Relaxed point defects in Mg2AgInSe4 (Pmn21)

Each is one defect in a periodic cell, named by the atoms that it adds and removes. Nearby atoms may have rearranged, and its site needn't be the most stable one. Unless it was free, the lattice is the bulk crystal's, which may come from another functional.

One Ag vacancy (Ag7In8Mg16Se32), relaxed in r2SCAN+rVV10:
63
Lattice="8.5443 7.2635 -6.9195 17.0886 0 -13.839 -17.0886 -14.527 0" pbc="T T T"
Se 10.671 -4.807 -18.196
Se 12.813 -1.315 -18.174
Se 19.207 2.458 -18.179
Se 21.349 5.953 -18.159
In 8.544 -5.992 -17.314
Mg 10.61 -2.359 -17.346
In 17.089 1.254 -17.29
Mg 19.207 4.863 -17.217
Se 10.696 -2.435 -14.754
Se 2.023 -9.618 -14.665
Se 8.544 -5.948 -14.711
Se 17.089 1.306 -14.695
Se 4.272 -6.058 -14.622
Se 12.83 1.211 -14.638
Mg 2.138 -12.04 -13.87
In 4.205 -8.548 -13.865
Mg 14.951 2.487 -13.87
Mg 6.398 -4.844 -13.839
Mg 10.691 -4.844 -13.839
In 12.818 -1.257 -13.839
Ag 8.544 -1.186 -13.816
Se 0 -8.457 -11.373
Se -2.127 -12.071 -11.276
Se 2.105 -4.815 -11.279
Se 6.426 -4.806 -11.259
Se 10.643 2.426 -11.266
Se 12.82 5.949 -11.254
Se 4.284 -1.311 -11.24
Se 8.544 -1.216 -11.189
Mg -2.066 -9.623 -10.426
In 0 -6.088 -10.417
Ag 4.258 -6.077 -10.376
Mg 2.133 -2.413 -10.373
Mg 10.683 4.843 -10.384
Ag -4.272 -13.331 -10.345
Mg 6.426 -2.401 -10.297
In 8.544 1.226 -10.288
Se -6.392 -9.727 -7.807
Se -2.152 -9.699 -7.835
Se 0 -5.961 -7.811
Se 2.169 -2.443 -7.8
Se -4.285 -6.053 -7.719
Se 6.521 -2.355 -7.746
Se 8.544 1.125 -7.73
Se 4.272 1.205 -7.702
Mg -6.461 -12.168 -6.945
Ag -8.544 -8.459 -6.9
In -4.273 -8.521 -6.92
Mg -2.14 -4.865 -6.924
Mg 2.14 -4.865 -6.924
In 4.339 -1.285 -6.945
Ag 0 -1.189 -6.905
Mg 6.461 2.359 -6.945
Se -10.649 -12.079 -4.359
Se -8.544 -8.466 -4.251
Se -2.099 -4.838 -4.346
Se 0 -1.21 -4.254
Ag -12.802 -13.34 -3.456
Mg -10.677 -9.677 -3.453
Mg -2.139 -2.421 -3.465
Ag -4.272 -6.067 -3.426
Se -10.713 -9.707 -0.88
Se -2.152 -2.463 -0.887
